Relaxed structures: P42/mnm CoF2(100) on Fd-3m Si(111)

4 cells of CoF2(100) on 5 of Si(111), with [001] along [1-21]; the film is strained by +4.6% and +3.6% in the plane and −6.2% along its normal. The learned potential PET-MAD placed the film on the substrate, for up to three pairs of terminations. DFT then relaxed up to 6 Å on each side of the interface, with the rest of the substrate held and the rest of the film rigid, and the same atoms of each slab alone.

The interface (32 Co, 64 F, 5 H and 80 Si atoms), relaxed in r2SCAN+rVV10:
181
Lattice="0 6.6516 0 -9.6007 -3.3258 0 0 0 57.6" pbc="T T F"
H -9.589 -3.32 7.208
H -7.669 0.006 7.208
H -3.829 0.006 7.208
H -5.749 3.332 7.208
H -1.909 3.332 7.208
Si -9.592 -3.322 8.702
Si -7.672 0.004 8.702
Si -3.832 0.004 8.702
Si -5.752 3.33 8.702
Si -1.911 3.33 8.702
Si -7.673 -2.215 9.458
Si -9.593 1.111 9.458
Si -5.753 1.111 9.458
Si -1.913 1.111 9.458
Si -3.833 4.437 9.458
Si -7.671 -2.214 11.807
Si -9.591 1.112 11.807
Si -5.751 1.112 11.807
Si -1.911 1.112 11.807
Si -3.831 4.438 11.807
Si -9.591 -1.106 12.586
Si -5.751 -1.106 12.586
Si -7.671 2.22 12.586
Si -3.831 2.22 12.586
Si -1.911 5.546 12.586
Si -5.76 -1.109 14.933
Si -7.681 2.217 14.933
Si -3.84 2.217 14.933
Si 0 2.217 14.933
Si -1.92 5.543 14.933
Si -7.681 0 15.717
Si -3.84 0 15.717
Si 0 0 15.717
Si -5.76 3.326 15.717
Si -1.92 3.326 15.717
Si -7.681 0 18.069
Si -3.84 0 18.069
Si 0 0 18.069
Si -5.76 3.326 18.069
Si -1.92 3.326 18.069
Si -7.681 -2.217 18.853
Si -5.76 1.109 18.853
Si -1.92 1.109 18.853
Si -3.84 4.434 18.853
Si 0 4.434 18.853
Si -7.681 -2.217 21.204
Si -5.76 1.109 21.204
Si -1.92 1.109 21.204
Si -3.84 4.434 21.204
Si 0 4.434 21.204
Si -5.76 -1.109 21.988
Si -7.681 2.217 21.988
Si -3.84 2.217 21.988
Si 0 2.217 21.988
Si -1.92 5.543 21.988
Si -5.76 -1.109 24.34
Si -7.681 2.217 24.34
Si -3.84 2.217 24.34
Si 0 2.217 24.34
Si -1.92 5.543 24.34
Si -7.681 0 25.124
Si -3.84 0 25.124
Si 0 0 25.124
Si -5.76 3.326 25.124
Si -1.92 3.326 25.124
Si -7.707 0.02 27.498
Si -3.856 0.016 27.456
Si -9.594 3.316 27.484
Si -5.77 3.339 27.479
Si -1.89 3.345 27.475
Si -1.927 1.112 28.199
Si -3.825 4.446 28.199
Si -7.689 -2.199 28.279
Si -5.772 1.121 28.262
Si -0.005 4.453 28.373
Si -1.939 1.073 30.531
Si -3.761 4.52 30.53
Si -5.829 1.184 30.626
Si -7.701 -2.21 30.65
Si -0.026 4.526 30.782
Si -5.726 -1.083 31.231
Si -3.831 2.278 31.182
Si -0.061 2.231 31.339
Si -7.675 2.285 31.598
Si -1.975 5.625 31.618
F -5.523 -1.215 32.891
F -3.743 2.349 32.869
F -0.349 1.883 32.954
F -7.946 0.037 33.353
Co -7.2 1.93 33.906
Co -2.167 5.43 33.925
Co -2.186 1.712 34.053
Co -6.968 -1.249 34.374
F -6.031 0.51 34.84
F -6.219 3.595 34.797
F -1.444 3.639 34.805
F -1.361 0.241 35.064
F -3.781 5.316 35.24
F -8.635 1.955 35.292
F -8.574 -1.443 35.448
F -3.686 1.979 35.414
Co -9.537 0.287 36.148
Co -4.649 3.639 36.132
Co -4.624 0.343 36.196
Co -9.472 -3.067 36.313
F -5.691 -1.346 36.919
F -5.572 2.008 37.08
F -0.803 1.978 37.088
F -0.765 5.247 37.114
F -7.992 0.306 37.472
F -3.186 0.286 37.537
F -7.959 3.614 37.545
F -3.206 3.654 37.514
Co -7.081 -1.358 38.381
Co -7.081 1.968 38.381
Co -2.281 1.968 38.381
Co -2.281 5.294 38.381
F -6.166 0.307 39.259
F -1.366 0.307 39.259
F -6.166 3.633 39.259
F -1.366 3.633 39.259
F -8.567 -1.355 39.677
F -8.567 1.971 39.677
F -3.767 1.971 39.677
F -3.767 5.297 39.677
Co -9.48 -3.021 40.554
Co -9.48 0.305 40.554
Co -4.68 0.305 40.554
Co -4.68 3.631 40.554
F -5.593 -1.362 41.432
F -5.593 1.964 41.432
F -0.793 1.964 41.432
F -0.793 5.289 41.432
F -7.992 0.302 41.848
F -3.192 0.302 41.848
F -7.992 3.628 41.848
F -3.192 3.628 41.848
Co -7.081 -1.358 42.727
Co -7.081 1.968 42.727
Co -2.281 1.968 42.727
Co -2.281 5.294 42.727
F -6.166 0.307 43.605
F -1.366 0.307 43.605
F -6.166 3.633 43.605
F -1.366 3.633 43.605
F -8.567 -1.355 44.023
F -8.567 1.971 44.023
F -3.767 1.971 44.023
F -3.767 5.297 44.023
Co -9.48 -3.021 44.901
Co -9.48 0.305 44.901
Co -4.68 0.305 44.901
Co -4.68 3.631 44.901
F -5.593 -1.365 45.792
F -5.593 1.961 45.792
F -0.792 1.961 45.792
F -0.792 5.286 45.792
F -7.992 0.317 46.21
F -3.192 0.317 46.21
F -7.992 3.643 46.21
F -3.192 3.643 46.21
Co -7.081 -1.367 47.102
Co -7.081 1.959 47.102
Co -2.281 1.959 47.102
Co -2.281 5.284 47.102
F -6.149 0.271 47.988
F -1.348 0.271 47.988
F -6.149 3.597 47.988
F -1.348 3.597 47.988
F -8.455 -1.295 48.492
F -8.455 2.031 48.492
F -3.655 2.031 48.492
F -3.655 5.356 48.492
Co -9.581 -3.262 49.397
Co -9.581 0.064 49.397
Co -4.781 0.064 49.397
Co -4.781 3.39 49.397
F -5.274 -1.643 50.309
F -5.274 1.682 50.309
F -0.473 1.682 50.309
F -0.473 5.008 50.309

The strained slab of P42/mnm CoF2(100) alone (32 Co and 64 F atoms), relaxed in r2SCAN+rVV10:
96
Lattice="0 6.6516 0 -9.6007 -3.3258 0 0 0 30.72" pbc="T T F"
F -7.725 -2.51 6.683
F -2.924 0.079 6.684
F -7.731 0.819 6.682
F -2.927 3.407 6.684
Co -7.292 -0.879 7.608
Co -2.487 1.778 7.611
Co -7.29 2.446 7.612
Co -2.487 5.102 7.612
F -6.079 0.37 8.506
F -1.282 0.525 8.514
F -6.083 3.702 8.513
F -1.282 3.843 8.514
F -3.805 -1.292 9.049
F -8.606 -1.138 9.052
F -3.797 2.039 9.056
F -8.604 2.182 9.052
Co -9.532 -2.821 9.935
Co -4.732 0.389 9.93
Co -9.534 0.506 9.935
Co -4.733 3.715 9.934
F -5.635 -1.257 10.801
F -5.638 2.068 10.797
F -0.829 2.153 10.806
F -0.836 5.476 10.803
F -3.228 0.433 11.23
F -8.029 0.458 11.232
F -8.027 3.786 11.233
F -3.229 3.761 11.232
Co -7.131 -1.217 12.112
Co -7.131 2.109 12.112
Co -2.33 2.109 12.112
Co -2.33 5.435 12.112
F -6.215 0.449 12.99
F -1.415 0.449 12.99
F -6.215 3.774 12.99
F -1.415 3.774 12.99
F -8.617 -1.213 13.408
F -3.816 -1.213 13.408
F -8.617 2.112 13.408
F -3.816 2.112 13.408
Co -9.53 -2.88 14.286
Co -9.53 0.446 14.286
Co -4.729 0.446 14.286
Co -4.729 3.772 14.286
F -5.643 -1.221 15.164
F -5.643 2.105 15.164
F -0.843 2.105 15.164
F -0.843 5.431 15.164
F -8.042 0.443 15.58
F -3.241 0.443 15.58
F -8.042 3.769 15.58
F -3.241 3.769 15.58
Co -7.131 -1.217 16.459
Co -7.131 2.109 16.459
Co -2.33 2.109 16.459
Co -2.33 5.435 16.459
F -6.215 0.449 17.337
F -1.415 0.449 17.337
F -6.215 3.774 17.337
F -1.415 3.774 17.337
F -8.617 -1.213 17.755
F -3.816 -1.213 17.755
F -8.617 2.112 17.755
F -3.816 2.112 17.755
Co -9.53 -2.88 18.632
Co -9.53 0.446 18.632
Co -4.729 0.446 18.632
Co -4.729 3.772 18.632
F -5.642 -1.224 19.523
F -5.642 2.102 19.523
F -0.842 2.102 19.523
F -0.842 5.428 19.523
F -8.042 0.458 19.941
F -3.241 0.458 19.941
F -8.042 3.784 19.941
F -3.241 3.784 19.941
Co -7.13 -1.226 20.833
Co -7.13 2.1 20.833
Co -2.33 2.1 20.833
Co -2.33 5.426 20.833
F -6.198 0.413 21.72
F -1.397 0.413 21.72
F -6.198 3.739 21.72
F -1.397 3.739 21.72
F -8.505 -1.154 22.223
F -3.704 -1.154 22.223
F -8.505 2.172 22.223
F -3.704 2.172 22.223
Co -4.83 0.205 23.129
Co -0.03 0.205 23.129
Co -4.83 3.531 23.129
Co -0.03 3.531 23.129
F -5.323 -1.502 24.04
F -5.323 1.824 24.04
F -0.523 1.824 24.04
F -0.523 5.15 24.04
